Relaxed structures from a DFT study of CH2CO adsorbed on Ni(111)

They can include metastable forms and reference structures, such as a clean host or a free molecule. Learned potentials proposed many of the starting structures, and made any amorphous part.

A slab (C2H2Ni64O, net moment 38.6 μB), relaxed in rev-vdW-DF2 with the first 32 atoms held:
69
Lattice="9.8909 0 0 -4.9455 8.5658 0 0 0 22.5" pbc="T T F"
Ni 0 0 6
Ni 2.473 0 6
Ni 4.946 0 6
Ni 7.418 0 6
Ni -1.236 2.141 6
Ni 1.236 2.141 6
Ni 3.709 2.141 6
Ni 6.182 2.141 6
Ni -2.473 4.283 6
Ni 0 4.283 6
Ni 2.473 4.283 6
Ni 4.946 4.283 6
Ni -3.709 6.424 6
Ni -1.236 6.424 6
Ni 1.236 6.424 6
Ni 3.709 6.424 6
Ni 0 1.428 8.019
Ni 2.473 1.428 8.019
Ni 4.946 1.428 8.019
Ni 7.418 1.428 8.019
Ni -1.236 3.569 8.019
Ni 1.236 3.569 8.019
Ni 3.709 3.569 8.019
Ni 6.182 3.569 8.019
Ni -2.473 5.71 8.019
Ni 0 5.71 8.019
Ni 2.473 5.71 8.019
Ni 4.946 5.71 8.019
Ni -3.709 7.852 8.019
Ni -1.236 7.852 8.019
Ni 1.236 7.852 8.019
Ni 3.709 7.852 8.019
Ni 1.242 0.706 10.025
Ni 3.713 0.71 10.027
Ni 6.183 0.713 10.024
Ni 8.658 0.712 10.025
Ni 0.002 2.854 10.026
Ni 2.478 2.854 10.029
Ni 4.952 2.869 10.049
Ni 7.426 2.855 10.027
Ni -1.229 5.002 10.032
Ni 1.242 5 10.025
Ni 3.718 4.995 10.034
Ni 6.191 4.988 10.027
Ni 2.477 7.138 10.027
Ni 4.957 7.135 10.028
Ni -2.477 7.12 10.065
Ni -0.017 7.128 10.064
Ni 0.001 0.008 12.014
Ni 2.473 0.025 12.012
Ni 4.959 0.019 12.026
Ni 7.421 0.008 12.025
Ni -1.227 2.136 12.026
Ni 1.243 2.135 12.028
Ni 3.712 2.139 12.028
Ni 6.199 2.137 12.019
Ni 0.039 4.26 12.012
Ni 2.469 4.276 12.023
Ni 1.259 6.426 12.023
Ni 3.683 6.445 12.023
Ni -2.426 4.263 12.064
Ni 4.921 4.274 12.081
Ni -1.184 6.442 12.148
Ni 6.127 6.401 12.088
C -2.698 5.428 13.54
C 5.785 5.438 13.872
H 5.321 4.43 14
O -1.738 6.096 14.038
H 5.422 6.148 14.627

A slab (C2H2Ni64O, net moment 38.2 μB), relaxed in rev-vdW-DF2 with the first 32 atoms held:
69
Lattice="9.8909 0 0 -4.9455 8.5658 0 0 0 22.5" pbc="T T F"
Ni 0 0 6
Ni 2.473 0 6
Ni 4.946 0 6
Ni 7.418 0 6
Ni -1.236 2.141 6
Ni 1.236 2.141 6
Ni 3.709 2.141 6
Ni 6.182 2.141 6
Ni -2.473 4.283 6
Ni 0 4.283 6
Ni 2.473 4.283 6
Ni 4.946 4.283 6
Ni -3.709 6.424 6
Ni -1.236 6.424 6
Ni 1.236 6.424 6
Ni 3.709 6.424 6
Ni 0 1.428 8.019
Ni 2.473 1.428 8.019
Ni 4.946 1.428 8.019
Ni 7.418 1.428 8.019
Ni -1.236 3.569 8.019
Ni 1.236 3.569 8.019
Ni 3.709 3.569 8.019
Ni 6.182 3.569 8.019
Ni -2.473 5.71 8.019
Ni 0 5.71 8.019
Ni 2.473 5.71 8.019
Ni 4.946 5.71 8.019
Ni -3.709 7.852 8.019
Ni -1.236 7.852 8.019
Ni 1.236 7.852 8.019
Ni 3.709 7.852 8.019
Ni 1.239 0.712 10.016
Ni 3.721 0.706 10.041
Ni 8.657 0.709 10.026
Ni 2.48 2.849 10.026
Ni 0.003 2.852 10.025
Ni 4.957 2.857 10.031
Ni 7.42 2.853 10.026
Ni -1.231 4.994 10.017
Ni 1.24 4.997 10.025
Ni 3.719 4.997 10.031
Ni -2.472 7.134 10.019
Ni 0.005 7.144 10.04
Ni 2.485 7.139 10.031
Ni 6.167 0.7 10.077
Ni 6.191 5.013 10.051
Ni 4.967 7.13 10.051
Ni -0.002 0.011 12.012
Ni 7.444 -0.001 12.033
Ni -1.224 2.144 12.025
Ni 1.246 2.143 12.016
Ni 3.716 2.17 12.014
Ni 6.199 2.155 12.032
Ni -2.458 4.268 12.012
Ni 0.012 4.282 12.016
Ni 2.481 4.281 12.027
Ni 4.956 4.29 12.031
Ni -1.227 6.424 12.031
Ni 1.271 6.406 12.014
Ni 3.724 6.421 12.032
Ni -2.466 8.564 12.029
Ni 4.989 0.018 12.18
Ni -3.696 6.425 12.209
C -1.649 7.603 13.512
C -2.872 6.907 13.961
O -0.677 8.177 14.079
H -2.672 5.971 14.508
H -3.572 7.556 14.513

A slab (C2H2Ni64O, net moment 38.9 μB), relaxed in rev-vdW-DF2 with the first 32 atoms held:
69
Lattice="9.8909 0 0 -4.9455 8.5658 0 0 0 22.5" pbc="T T F"
Ni 0 0 6
Ni 2.473 0 6
Ni 4.946 0 6
Ni 7.418 0 6
Ni -1.236 2.141 6
Ni 1.236 2.141 6
Ni 3.709 2.141 6
Ni 6.182 2.141 6
Ni -2.473 4.283 6
Ni 0 4.283 6
Ni 2.473 4.283 6
Ni 4.946 4.283 6
Ni -3.709 6.424 6
Ni -1.236 6.424 6
Ni 1.236 6.424 6
Ni 3.709 6.424 6
Ni 0 1.428 8.019
Ni 2.473 1.428 8.019
Ni 4.946 1.428 8.019
Ni 7.418 1.428 8.019
Ni -1.236 3.569 8.019
Ni 1.236 3.569 8.019
Ni 3.709 3.569 8.019
Ni 6.182 3.569 8.019
Ni -2.473 5.71 8.019
Ni 0 5.71 8.019
Ni 2.473 5.71 8.019
Ni 4.946 5.71 8.019
Ni -3.709 7.852 8.019
Ni -1.236 7.852 8.019
Ni 1.236 7.852 8.019
Ni 3.709 7.852 8.019
Ni 3.708 0.709 10.029
Ni 8.658 0.719 10.028
Ni 2.484 2.842 10.027
Ni 7.41 2.849 10.032
Ni 0.012 2.854 10.017
Ni -1.232 4.99 10.027
Ni 1.246 4.988 10.021
Ni 3.718 4.985 10.021
Ni 6.18 4.996 10.023
Ni -2.472 7.135 10.031
Ni 0.004 7.137 10.027
Ni 2.473 7.138 10.023
Ni 4.944 7.15 10.05
Ni 1.216 0.701 10.068
Ni 6.191 0.713 10.059
Ni 4.97 2.834 10.06
Ni 3.717 2.132 12.034
Ni -1.194 2.239 12.024
Ni 1.256 2.158 12.024
Ni -2.477 4.326 12.003
Ni 0.019 4.305 12.025
Ni 2.481 4.27 12.025
Ni 4.953 4.269 12.024
Ni -3.71 6.43 12.027
Ni -1.24 6.427 12.03
Ni 1.224 6.397 12.013
Ni 3.714 6.364 12.002
Ni -0.033 8.546 12.018
Ni 2.453 8.491 12.03
Ni -2.484 8.561 12.035
Ni 9.87 0.015 12.154
Ni 6.187 2.125 12.203
C 7.937 1.459 13.511
O 8.431 0.266 13.742
C 6.785 2.026 14.147
H 6.837 3.077 14.443
H 6.214 1.375 14.822

A slab (C2H2Ni64O, net moment 38.7 μB), relaxed in rev-vdW-DF2 with the first 32 atoms held:
69
Lattice="9.8909 0 0 -4.9455 8.5658 0 0 0 22.5" pbc="T T F"
Ni 0 0 6
Ni 2.473 0 6
Ni 4.946 0 6
Ni 7.418 0 6
Ni -1.236 2.141 6
Ni 1.236 2.141 6
Ni 3.709 2.141 6
Ni 6.182 2.141 6
Ni -2.473 4.283 6
Ni 0 4.283 6
Ni 2.473 4.283 6
Ni 4.946 4.283 6
Ni -3.709 6.424 6
Ni -1.236 6.424 6
Ni 1.236 6.424 6
Ni 3.709 6.424 6
Ni 0 1.428 8.019
Ni 2.473 1.428 8.019
Ni 4.946 1.428 8.019
Ni 7.418 1.428 8.019
Ni -1.236 3.569 8.019
Ni 1.236 3.569 8.019
Ni 3.709 3.569 8.019
Ni 6.182 3.569 8.019
Ni -2.473 5.71 8.019
Ni 0 5.71 8.019
Ni 2.473 5.71 8.019
Ni 4.946 5.71 8.019
Ni -3.709 7.852 8.019
Ni -1.236 7.852 8.019
Ni 1.236 7.852 8.019
Ni 3.709 7.852 8.019
Ni 1.245 0.71 10.024
Ni 8.657 0.714 10.021
Ni 7.42 2.849 10.027
Ni 0.004 2.865 10.043
Ni 2.474 2.851 10.028
Ni 4.947 2.851 10.027
Ni -1.231 4.99 10.025
Ni 1.233 4.997 10.038
Ni 3.708 4.997 10.027
Ni 6.185 4.994 10.027
Ni 0.001 7.135 10.033
Ni 2.474 7.136 10.021
Ni 4.952 7.137 10.027
Ni 3.726 0.701 10.057
Ni 6.172 0.701 10.051
Ni -2.453 7.126 10.05
Ni 2.447 0.005 12.014
Ni 7.454 0.004 12.011
Ni 1.238 2.136 12.024
Ni 8.651 2.121 12.023
Ni 3.702 2.156 12.025
Ni 6.184 2.153 12.02
Ni 2.481 4.279 12.021
Ni 4.939 4.283 12.026
Ni 7.391 4.263 12.023
Ni 3.714 6.42 12.026
Ni 6.162 6.422 12.021
Ni -4.941 8.563 12.025
Ni 4.952 0.038 12.145
Ni -0.019 4.244 12.076
Ni -1.261 6.366 12.087
Ni 1.274 6.441 12.066
C 0.128 6.775 13.54
C -0.604 5.576 13.875
H 0.018 4.657 13.995
O 0.035 7.946 14.027
H -1.399 5.628 14.631

A slab (C2H2Ni64O, net moment 38.6 μB), relaxed in rev-vdW-DF2 with the first 32 atoms held:
69
Lattice="9.8909 0 0 -4.9455 8.5658 0 0 0 22.5" pbc="T T F"
Ni 0 0 6
Ni 2.473 0 6
Ni 4.946 0 6
Ni 7.418 0 6
Ni -1.236 2.141 6
Ni 1.236 2.141 6
Ni 3.709 2.141 6
Ni 6.182 2.141 6
Ni -2.473 4.283 6
Ni 0 4.283 6
Ni 2.473 4.283 6
Ni 4.946 4.283 6
Ni -3.709 6.424 6
Ni -1.236 6.424 6
Ni 1.236 6.424 6
Ni 3.709 6.424 6
Ni 0 1.428 8.019
Ni 2.473 1.428 8.019
Ni 4.946 1.428 8.019
Ni 7.418 1.428 8.019
Ni -1.236 3.569 8.019
Ni 1.236 3.569 8.019
Ni 3.709 3.569 8.019
Ni 6.182 3.569 8.019
Ni -2.473 5.71 8.019
Ni 0 5.71 8.019
Ni 2.473 5.71 8.019
Ni 4.946 5.71 8.019
Ni -3.709 7.852 8.019
Ni -1.236 7.852 8.019
Ni 1.236 7.852 8.019
Ni 3.709 7.852 8.019
Ni 1.241 0.712 10.028
Ni 3.713 0.708 10.025
Ni 6.189 0.708 10.025
Ni 8.66 0.711 10.029
Ni 0.008 2.871 10.048
Ni 2.475 2.854 10.025
Ni 4.95 2.852 10.029
Ni 7.427 2.852 10.025
Ni -1.226 4.997 10.034
Ni 1.24 5.001 10.042
Ni 3.714 4.997 10.024
Ni 6.188 4.998 10.025
Ni -2.453 7.129 10.047
Ni 0.01 7.13 10.04
Ni 4.95 7.138 10.028
Ni 2.463 7.126 10.051
Ni 0.01 0 12.027
Ni 2.475 0.003 12.024
Ni 4.948 0.029 12.008
Ni 7.436 0.014 12.024
Ni 1.247 2.133 12.024
Ni 3.716 2.138 12.026
Ni 6.188 2.138 12.027
Ni 8.658 2.132 12.025
Ni 2.508 4.26 12.008
Ni 4.953 4.278 12.027
Ni 7.393 4.262 12.01
Ni 3.738 6.421 12.023
Ni 6.181 6.422 12.024
Ni -0.007 4.263 12.078
Ni -1.252 6.417 12.075
Ni 1.29 6.447 12.168
C -0.036 5.681 13.645
C 1.217 6.415 13.994
H -0.006 4.65 14.081
H -0.92 6.221 14.071
O 1.811 6.767 14.962
